Relaxed surfaces of Ti2Ge (I4/mcm)

Miller indices refer to the conventional cell with roughly a = 6.2 Å, c = 5.0 Å. A slab's termination, or an adsorbate's site, needn't be the most stable one. Unless it was free, the lattice is the bulk crystal's, which may come from another functional.

A (101) slab (6 Ge and 12 Ti atoms), relaxed in RPBE:
18
Lattice="5.1184 0 0 -1.2894 4.9534 0 0 0 25.4084" pbc="T T F"
Ge 0.668 3.448 7.48
Ti 3.294 2.551 7.565
Ti 0.585 0.697 8.282
Ti 3.282 0.173 9.318
Ge 1.851 2.483 9.733
Ti -0.689 3.231 10.037
Ti 0.665 0.664 11.335
Ge 3.216 1.455 11.694
Ti 1.856 3.731 12.129
Ti -0.528 3.155 13.279
Ge 4.521 0.478 13.715
Ti 1.953 1.269 14.073
Ti 2.018 3.655 15.372
Ge -0.522 4.403 15.675
Ti 4.454 1.76 16.091
Ti 2.033 1.236 17.126
Ti 3.153 4.335 17.843
Ge 0.661 3.439 17.928

A (101) slab with H added as an adsorbate (12 Ge, 1 H and 24 Ti atoms), relaxed in RPBE with the first 18 atoms held:
37
Lattice="3.829 4.9534 0 -6.4078 4.9534 0 0 0 25.4084" pbc="T T F"
Ge -4.451 3.448 6.23
Ge 0.668 3.448 6.23
Ti -1.824 2.551 6.315
Ti -3.113 7.505 6.315
Ti -5.823 5.651 7.032
Ti -0.704 5.651 7.032
Ti -3.126 5.127 8.068
Ti 1.993 5.127 8.068
Ge 1.851 2.483 8.483
Ge 0.561 7.436 8.483
Ti -0.689 3.231 8.787
Ti -1.979 8.185 8.787
Ti -5.743 5.617 10.085
Ti -0.624 5.617 10.085
Ge -3.192 6.408 10.444
Ge 1.926 6.408 10.444
Ti -3.262 3.731 10.879
Ti 1.856 3.731 10.879
Ti -0.529 3.155 12.023
Ti -1.817 8.111 12.018
Ge -0.596 0.477 12.464
Ge -1.888 5.438 12.472
Ti -4.453 6.219 12.826
Ti 0.664 6.21 12.817
Ti -3.107 3.643 14.104
Ti 2.019 3.658 14.117
Ge -5.643 4.388 14.422
Ge -0.517 4.399 14.417
Ti -0.672 1.764 14.831
Ti -1.928 6.704 14.876
Ti -4.385 6.157 15.872
Ti 0.749 6.185 15.868
Ti -1.925 4.203 16.59
Ti 3.163 4.4 16.6
H -2.58 6.032 16.55
Ge -4.434 3.447 16.668
Ge 0.701 3.42 16.669

A (101) slab with N added as an adsorbate (12 Ge, 1 N and 24 Ti atoms), relaxed in RPBE with the first 18 atoms held:
37
Lattice="3.829 4.9534 0 -6.4078 4.9534 0 0 0 25.4084" pbc="T T F"
Ge -4.451 3.448 6.23
Ge 0.668 3.448 6.23
Ti -1.824 2.551 6.315
Ti -3.113 7.505 6.315
Ti -5.823 5.651 7.032
Ti -0.704 5.651 7.032
Ti -3.126 5.127 8.068
Ti 1.993 5.127 8.068
Ge 1.851 2.483 8.483
Ge 0.561 7.436 8.483
Ti -0.689 3.231 8.787
Ti -1.979 8.185 8.787
Ti -5.743 5.617 10.085
Ti -0.624 5.617 10.085
Ge -3.192 6.408 10.444
Ge 1.926 6.408 10.444
Ti -3.262 3.731 10.879
Ti 1.856 3.731 10.879
Ti -1.787 8.097 12.043
Ti -0.515 3.125 12.078
Ge -1.873 5.431 12.455
Ge 3.231 5.387 12.452
Ti -4.47 6.192 12.83
Ti 0.697 6.2 12.852
Ti 1.957 3.648 14.095
Ti -3.123 3.679 14.077
Ge -0.556 4.411 14.46
Ge -1.872 9.339 14.475
Ti -0.689 1.79 14.711
Ti -1.86 6.744 14.802
Ti 0.828 6.135 15.876
Ti -4.496 6.104 15.995
Ge -4.181 3.453 16.642
Ge 0.652 3.411 16.689
Ti -1.935 4.737 16.701
N -2.74 6.512 16.728
Ti -3.057 8.463 16.701

A (101) slab (12 Ge and 24 Ti atoms), relaxed in RPBE with the first 18 atoms held:
36
Lattice="3.829 4.9534 0 -6.4078 4.9534 0 0 0 25.4084" pbc="T T F"
Ge -4.451 3.448 6.23
Ge 0.668 3.448 6.23
Ti -1.824 2.551 6.315
Ti -3.113 7.505 6.315
Ti -5.823 5.651 7.032
Ti -0.704 5.651 7.032
Ti -3.126 5.127 8.068
Ti 1.993 5.127 8.068
Ge 1.851 2.483 8.483
Ge 0.561 7.436 8.483
Ti -0.689 3.231 8.787
Ti -1.979 8.185 8.787
Ti -5.743 5.617 10.085
Ti -0.624 5.617 10.085
Ge -3.192 6.408 10.444
Ge 1.926 6.408 10.444
Ti -3.262 3.731 10.879
Ti 1.856 3.731 10.879
Ti -0.529 3.158 12.029
Ti -1.818 8.112 12.027
Ge -0.598 0.48 12.464
Ge -1.887 5.434 12.465
Ti -4.455 6.222 12.823
Ti 0.663 6.224 12.823
Ti -3.103 3.66 14.12
Ti 2.016 3.656 14.121
Ge -5.643 4.404 14.427
Ge -0.524 4.402 14.427
Ti -0.667 1.757 14.842
Ti -1.953 6.715 14.845
Ti -4.374 6.193 15.873
Ti 0.741 6.189 15.877
Ti 3.154 4.323 16.596
Ti -1.969 4.362 16.597
Ge -4.452 3.446 16.675
Ge 0.654 3.441 16.674

A (112) slab (8 Ge and 16 Ti atoms), relaxed in RPBE:
24
Lattice="5.1184 0 0 0 8.8541 0 0 0 22.7162" pbc="T T F"
Ti 0.606 2.214 7.68
Ge 1.989 4.439 7.704
Ge 1.989 8.842 7.704
Ti 4.56 5.193 8.205
Ti 4.56 8.088 8.205
Ti 3.227 2.214 8.849
Ti 1.894 6.641 9.296
Ti 0.615 0.859 10.144
Ti 0.615 3.568 10.144
Ge 3.143 4.445 10.283
Ge 3.143 8.836 10.283
Ti 4.629 6.641 10.816
Ti 3.108 2.214 11.901
Ge 4.594 0.018 12.433
Ge 4.594 4.409 12.433
Ti 2.003 5.286 12.572
Ti 2.003 7.995 12.572
Ti 0.724 2.214 13.42
Ti 4.509 6.641 13.867
Ti 3.176 0.766 14.511
Ti 3.176 3.661 14.511
Ge 0.629 0.012 15.012
Ge 0.629 4.415 15.012
Ti 2.012 6.641 15.037

A (112) slab with H added as an adsorbate (16 Ge, 1 H and 32 Ti atoms), relaxed in RPBE with the first 24 atoms held:
49
Lattice="5.1184 8.8541 0 -5.1184 8.8541 0 0 0 22.7162" pbc="T T F"
Ti 0.606 2.214 6.43
Ti 0.606 11.068 6.43
Ge 1.989 4.439 6.454
Ge -3.13 8.842 6.454
Ge 1.989 8.842 6.454
Ge 1.989 13.293 6.454
Ti -0.558 5.193 6.955
Ti -0.558 8.088 6.955
Ti 4.56 8.088 6.955
Ti -0.558 14.047 6.955
Ti -1.891 11.068 7.599
Ti 3.227 11.068 7.599
Ti -3.225 6.641 8.046
Ti 1.894 6.641 8.046
Ti 0.615 3.568 8.894
Ti -4.503 9.713 8.894
Ti 0.615 9.713 8.894
Ti 0.615 12.422 8.894
Ge -1.976 4.445 9.033
Ge -1.976 8.836 9.033
Ge 3.143 8.836 9.033
Ge -1.976 13.299 9.033
Ti -0.49 6.641 9.566
Ti -0.49 15.495 9.566
Ti -1.995 11.068 10.638
Ti 3.101 11.068 10.649
Ge -0.541 4.407 11.198
Ge -0.522 8.869 11.178
Ge 4.577 8.875 11.198
Ge -0.522 13.266 11.178
Ti 1.998 5.283 11.313
Ti -3.12 7.999 11.313
Ti 2 7.98 11.315
Ti 2 14.154 11.315
Ti 0.756 2.214 12.106
Ti 0.721 11.067 12.163
Ti -0.601 6.637 12.598
Ti -0.601 15.498 12.598
Ti -1.94 9.627 13.25
Ti -1.94 12.507 13.25
Ti -1.94 3.596 13.317
Ti 3.179 9.685 13.317
Ge 0.637 4.413 13.735
Ge -4.481 8.868 13.735
Ge 0.627 8.853 13.73
Ge 0.627 13.283 13.729
Ti 2.013 6.631 13.78
Ti -3.105 6.65 13.78
H 3.263 11.068 14.564

A (112) slab with H added as an adsorbate (16 Ge, 1 H and 32 Ti atoms), relaxed in RPBE with the first 24 atoms held:
49
Lattice="5.1184 8.8541 0 -5.1184 8.8541 0 0 0 22.7162" pbc="T T F"
Ti 0.606 2.214 6.43
Ti 0.606 11.068 6.43
Ge 1.989 4.439 6.454
Ge -3.13 8.842 6.454
Ge 1.989 8.842 6.454
Ge 1.989 13.293 6.454
Ti -0.558 5.193 6.955
Ti -0.558 8.088 6.955
Ti 4.56 8.088 6.955
Ti -0.558 14.047 6.955
Ti -1.891 11.068 7.599
Ti 3.227 11.068 7.599
Ti -3.225 6.641 8.046
Ti 1.894 6.641 8.046
Ti 0.615 3.568 8.894
Ti -4.503 9.713 8.894
Ti 0.615 9.713 8.894
Ti 0.615 12.422 8.894
Ge -1.976 4.445 9.033
Ge -1.976 8.836 9.033
Ge 3.143 8.836 9.033
Ge -1.976 13.299 9.033
Ti -0.49 6.641 9.566
Ti -0.49 15.495 9.566
Ti -2.016 11.068 10.627
Ti 3.092 11.068 10.646
Ge -0.514 4.386 11.194
Ge -0.534 8.88 11.181
Ge 4.604 8.895 11.194
Ge -0.534 13.255 11.181
Ti 2.002 5.295 11.328
Ti -3.117 7.986 11.328
Ti 2.003 8.006 11.32
Ti 2.003 14.129 11.32
Ti 0.731 11.068 12.156
Ti 0.759 2.214 12.299
Ti -0.616 6.652 12.598
Ti -0.616 15.483 12.598
Ti -1.954 3.661 13.266
Ti -1.947 9.616 13.272
Ti 3.164 9.62 13.266
Ti -1.947 12.519 13.272
Ge 0.597 4.502 13.768
Ti -3.093 6.611 13.787
Ti 2.026 6.67 13.787
Ge -4.521 8.779 13.768
Ge 0.617 8.87 13.756
H -3.052 11.068 13.775
Ge 0.617 13.266 13.756

A (112) slab with N added as an adsorbate (16 Ge, 1 N and 32 Ti atoms), relaxed in RPBE with the first 24 atoms held:
49
Lattice="5.1184 8.8541 0 -5.1184 8.8541 0 0 0 22.7162" pbc="T T F"
Ti 0.606 2.214 6.43
Ti 0.606 11.068 6.43
Ge 1.989 4.439 6.454
Ge -3.13 8.842 6.454
Ge 1.989 8.842 6.454
Ge 1.989 13.293 6.454
Ti -0.558 5.193 6.955
Ti -0.558 8.088 6.955
Ti 4.56 8.088 6.955
Ti -0.558 14.047 6.955
Ti -1.891 11.068 7.599
Ti 3.227 11.068 7.599
Ti -3.225 6.641 8.046
Ti 1.894 6.641 8.046
Ti 0.615 3.568 8.894
Ti -4.503 9.713 8.894
Ti 0.615 9.713 8.894
Ti 0.615 12.422 8.894
Ge -1.976 4.445 9.033
Ge -1.976 8.836 9.033
Ge 3.143 8.836 9.033
Ge -1.976 13.299 9.033
Ti -0.49 6.641 9.566
Ti -0.49 15.495 9.566
Ti -2.027 11.067 10.638
Ti 3.127 11.068 10.633
Ge -0.509 4.395 11.189
Ge -0.545 8.86 11.18
Ge 4.609 8.886 11.189
Ge -0.545 13.275 11.18
Ti 1.974 5.385 11.28
Ti -3.145 7.896 11.28
Ti 1.994 8.047 11.316
Ti 1.994 14.087 11.316
Ti 0.742 2.213 12.235
Ti 0.79 11.068 12.154
Ti -0.64 6.643 12.607
Ti -0.64 15.492 12.607
N -2.384 11.068 12.717
Ti -1.958 3.643 13.25
Ti 3.16 9.638 13.249
Ti -1.971 9.347 13.342
Ti -1.97 12.789 13.343
Ge 0.586 4.517 13.759
Ti -3.105 6.581 13.794
Ti 2.014 6.701 13.794
Ge -4.532 8.764 13.76
Ge 0.643 8.91 13.774
Ge 0.643 13.226 13.774
